Relaxed structures: R-3m RbErO2(0001) on P42/mnm SnO2(101)

8 cells of RbErO2(0001) on 3 of SnO2(101), with [1-100] along [10-1]; the film is strained by +4.1% and −3.4% in the plane and −0.1% along its normal. The learned potential PET-MAD placed the film on the substrate, for up to three pairs of terminations. DFT then relaxed up to 6 Å on each side of the interface, with the rest of the substrate held and the rest of the film rigid, and the same atoms of each slab alone.

The interface (24 Er, 132 O, 24 Rb and 42 Sn atoms), relaxed in r2SCAN+rVV10:
222
Lattice="0 5.7317 0 -14.2559 0 0 0 0 53.76" pbc="T T F"
O -13.379 0.989 7.198
O -8.627 0.989 7.198
O -3.876 0.989 7.198
O -12.761 3.851 7.197
O -8.009 3.851 7.197
O -3.257 3.851 7.197
Sn -12.061 2.227 8.07
Sn -7.309 2.227 8.07
Sn -2.557 2.227 8.07
Sn -14.074 5.092 8.071
Sn -9.322 5.092 8.071
Sn -4.57 5.092 8.071
O -10.97 0.513 8.769
O -6.218 0.513 8.769
O -1.466 0.513 8.769
O -10.415 3.379 8.771
O -5.663 3.379 8.771
O -0.911 3.379 8.771
O -12.801 2.027 9.952
O -8.049 2.027 9.952
O -3.297 2.027 9.952
O -13.335 4.892 9.953
O -8.584 4.892 9.953
O -3.832 4.892 9.953
Sn -11.848 0.357 10.678
Sn -7.097 0.357 10.678
Sn -2.345 0.357 10.678
Sn -9.536 3.222 10.678
Sn -4.784 3.222 10.678
Sn -0.032 3.222 10.678
O -10.431 1.568 11.499
O -5.679 1.568 11.499
O -0.927 1.568 11.499
O -10.956 4.433 11.497
O -6.204 4.433 11.497
O -1.452 4.433 11.497
O -12.803 0.232 12.526
O -8.052 0.232 12.526
O -3.299 0.232 12.526
O -13.332 3.098 12.526
O -8.58 3.098 12.526
O -3.828 3.098 12.526
Sn -9.504 1.436 13.338
Sn -4.752 1.436 13.338
Sn 0 1.436 13.338
Sn -11.88 4.302 13.338
Sn -7.128 4.302 13.338
Sn -2.376 4.302 13.338
O -10.956 2.64 14.15
O -6.204 2.64 14.15
O -1.452 2.64 14.15
O -10.427 5.506 14.15
O -5.676 5.506 14.15
O -0.923 5.506 14.15
O -13.332 1.306 15.183
O -8.58 1.306 15.183
O -3.828 1.306 15.183
O -12.803 4.172 15.183
O -8.052 4.172 15.183
O -3.299 4.172 15.183
Sn -11.88 2.51 15.995
Sn -7.128 2.51 15.995
Sn -2.376 2.51 15.995
Sn -9.504 5.376 15.995
Sn -4.752 5.376 15.995
Sn 0 5.376 15.995
O -10.956 0.848 16.807
O -6.204 0.848 16.807
O -1.452 0.848 16.807
O -10.427 3.714 16.807
O -5.676 3.714 16.807
O -0.923 3.714 16.807
O -12.803 2.38 17.84
O -8.052 2.38 17.84
O -3.299 2.38 17.84
O -13.332 5.246 17.84
O -8.58 5.246 17.84
O -3.828 5.246 17.84
Sn -11.88 0.718 18.652
Sn -7.128 0.718 18.652
Sn -2.376 0.718 18.652
Sn -9.504 3.584 18.652
Sn -4.752 3.584 18.652
Sn 0 3.584 18.652
O -10.427 1.922 19.464
O -5.676 1.922 19.464
O -0.923 1.922 19.464
O -10.956 4.788 19.464
O -6.204 4.788 19.464
O -1.452 4.788 19.464
O -12.805 0.585 20.502
O -8.05 0.587 20.501
O -3.298 0.586 20.501
O -13.332 3.453 20.499
O -8.579 3.455 20.499
O -3.825 3.454 20.499
Sn -14.222 1.794 21.308
Sn -9.47 1.795 21.305
Sn -4.716 1.794 21.306
Sn -11.913 4.651 21.308
Sn -7.156 4.652 21.306
Sn -2.404 4.651 21.308
O -10.453 0.138 22.056
O -5.692 0.136 22.057
O -0.947 0.139 22.064
O -10.932 3.002 22.082
O -6.176 3.003 22.081
O -1.417 3.008 22.093
O -13.339 1.632 23.233
O -8.588 1.635 23.224
O -3.827 1.637 23.227
O -12.799 4.491 23.231
O -8.039 4.498 23.226
O -3.281 4.499 23.231
Sn -11.699 2.772 23.942
Sn -6.95 2.78 23.938
Sn -9.673 5.643 23.893
Sn -4.914 5.647 23.899
Sn -0.174 5.644 23.906
Sn -2.193 2.782 23.951
O -6.2 1.172 24.848
O -10.952 1.164 24.863
O -1.448 1.174 24.872
O -10.434 4.067 24.86
O -5.677 4.071 24.86
O -0.946 4.086 24.898
Rb -6.374 5.449 27.43
Rb -2.723 5.457 27.387
Rb -13.487 5.454 27.464
Rb -9.984 5.467 27.474
O -11.716 4.467 29.425
O -8.153 4.462 29.431
O -4.575 4.462 29.414
O -1.009 4.468 29.412
O -13.487 1.484 29.524
O -9.931 1.489 29.545
O -6.368 1.491 29.534
O -2.794 1.486 29.512
Er -13.493 3.476 30.475
Er -9.927 3.48 30.478
Er -6.361 3.481 30.466
Er -2.799 3.48 30.457
Er -11.712 0.626 30.596
Er -8.144 0.626 30.585
Er -4.577 0.625 30.566
Er -1.019 0.625 30.58
O -11.715 2.577 31.676
O -8.144 2.576 31.674
O -4.574 2.575 31.66
O -1.019 2.576 31.664
O -13.496 5.377 31.72
O -9.93 5.377 31.726
O -6.358 5.378 31.715
O -2.798 5.378 31.708
Rb -13.491 1.64 33.765
Rb -9.927 1.64 33.765
Rb -6.363 1.64 33.765
Rb -2.799 1.64 33.765
Rb -11.709 4.506 33.765
Rb -8.145 4.506 33.765
Rb -4.581 4.506 33.765
Rb -1.017 4.506 33.765
O -11.709 0.663 35.867
O -8.145 0.663 35.867
O -4.581 0.663 35.867
O -1.017 0.663 35.867
O -13.491 3.529 35.867
O -9.927 3.529 35.867
O -6.363 3.529 35.867
O -2.799 3.529 35.867
Er -11.709 2.595 36.995
Er -8.145 2.595 36.995
Er -4.581 2.595 36.995
Er -1.017 2.595 36.995
Er -13.491 5.461 36.995
Er -9.927 5.461 36.995
Er -6.363 5.461 36.995
Er -2.799 5.461 36.995
O -13.49 1.661 38.122
O -9.927 1.661 38.122
O -6.363 1.661 38.122
O -2.799 1.661 38.122
O -11.709 4.527 38.122
O -8.145 4.527 38.122
O -4.581 4.527 38.122
O -1.017 4.527 38.122
Rb -11.709 0.685 40.224
Rb -8.145 0.685 40.224
Rb -4.581 0.685 40.224
Rb -1.017 0.685 40.224
Rb -13.491 3.551 40.224
Rb -9.927 3.551 40.224
Rb -6.363 3.551 40.224
Rb -2.799 3.551 40.224
O -11.715 2.624 42.327
O -8.151 2.624 42.327
O -4.587 2.624 42.327
O -1.023 2.624 42.327
O -13.498 5.559 42.272
O -9.934 5.559 42.272
O -6.37 5.559 42.272
O -2.807 5.559 42.272
Er -11.715 4.582 43.418
Er -8.151 4.582 43.418
Er -4.587 4.582 43.418
Er -1.023 4.582 43.418
Er -13.497 1.732 43.544
Er -9.933 1.732 43.544
Er -6.369 1.732 43.544
Er -2.805 1.732 43.544
O -13.497 3.715 44.549
O -9.933 3.715 44.549
O -6.369 3.715 44.549
O -2.805 3.715 44.549
O -11.713 0.736 44.661
O -8.15 0.736 44.661
O -4.586 0.736 44.661
O -1.022 0.736 44.661
Rb -13.491 5.481 46.509
Rb -9.928 5.481 46.509
Rb -6.364 5.481 46.509
Rb -2.8 5.481 46.509

The strained slab of R-3m RbErO2(0001) alone (24 Er, 48 O and 24 Rb atoms), relaxed in r2SCAN+rVV10:
96
Lattice="0 5.7317 0 -14.2559 0 0 0 0 33.6" pbc="T T F"
Rb -13.484 5.455 7.397
Rb -9.918 5.457 7.397
Rb -6.357 5.455 7.398
Rb -2.792 5.457 7.397
O -11.703 4.473 9.157
O -8.14 4.473 9.158
O -4.576 4.472 9.158
O -1.012 4.472 9.157
O -13.486 1.486 9.28
O -9.922 1.486 9.28
O -6.358 1.486 9.28
O -2.795 1.486 9.28
Er -13.486 3.462 10.279
Er -9.922 3.463 10.279
Er -6.358 3.463 10.279
Er -2.795 3.463 10.279
Er -11.704 0.619 10.399
Er -8.14 0.619 10.4
Er -4.576 0.619 10.399
Er -1.012 0.619 10.399
O -11.704 2.581 11.436
O -8.14 2.581 11.437
O -4.576 2.581 11.437
O -1.012 2.581 11.436
O -13.486 5.372 11.492
O -9.922 5.372 11.492
O -6.358 5.372 11.492
O -2.794 5.372 11.492
Rb -13.485 1.65 13.573
Rb -9.921 1.65 13.573
Rb -6.357 1.65 13.573
Rb -2.793 1.65 13.573
Rb -11.703 4.516 13.573
Rb -8.139 4.516 13.573
Rb -4.575 4.516 13.573
Rb -1.011 4.516 13.573
O -11.703 0.673 15.676
O -8.139 0.673 15.676
O -4.575 0.673 15.676
O -1.011 0.673 15.676
O -13.485 3.539 15.676
O -9.921 3.539 15.676
O -6.357 3.539 15.676
O -2.793 3.539 15.676
Er -11.703 2.605 16.803
Er -8.139 2.605 16.803
Er -4.575 2.605 16.803
Er -1.011 2.605 16.803
Er -13.485 5.471 16.803
Er -9.921 5.471 16.803
Er -6.357 5.471 16.803
Er -2.793 5.471 16.803
O -13.484 1.671 17.93
O -9.921 1.671 17.93
O -6.357 1.671 17.93
O -2.793 1.671 17.93
O -11.703 4.537 17.93
O -8.139 4.537 17.93
O -4.575 4.537 17.93
O -1.011 4.537 17.93
Rb -11.703 0.695 20.032
Rb -8.139 0.695 20.032
Rb -4.575 0.695 20.032
Rb -1.011 0.695 20.032
Rb -13.485 3.561 20.032
Rb -9.921 3.561 20.032
Rb -6.357 3.561 20.032
Rb -2.793 3.561 20.032
O -11.709 2.634 22.135
O -8.145 2.634 22.135
O -4.581 2.634 22.135
O -1.017 2.634 22.135
O -13.492 5.569 22.08
O -9.928 5.569 22.08
O -6.364 5.569 22.08
O -2.8 5.569 22.08
Er -11.709 4.592 23.226
Er -8.145 4.592 23.226
Er -4.581 4.592 23.226
Er -1.017 4.592 23.226
Er -13.491 1.742 23.352
Er -9.927 1.742 23.352
Er -6.363 1.742 23.352
Er -2.799 1.742 23.352
O -13.491 3.725 24.357
O -9.927 3.725 24.357
O -6.363 3.725 24.357
O -2.799 3.725 24.357
O -11.707 0.746 24.469
O -8.144 0.746 24.469
O -4.58 0.746 24.469
O -1.016 0.746 24.469
Rb -13.485 5.491 26.317
Rb -9.922 5.491 26.317
Rb -6.358 5.491 26.317
Rb -2.794 5.491 26.317
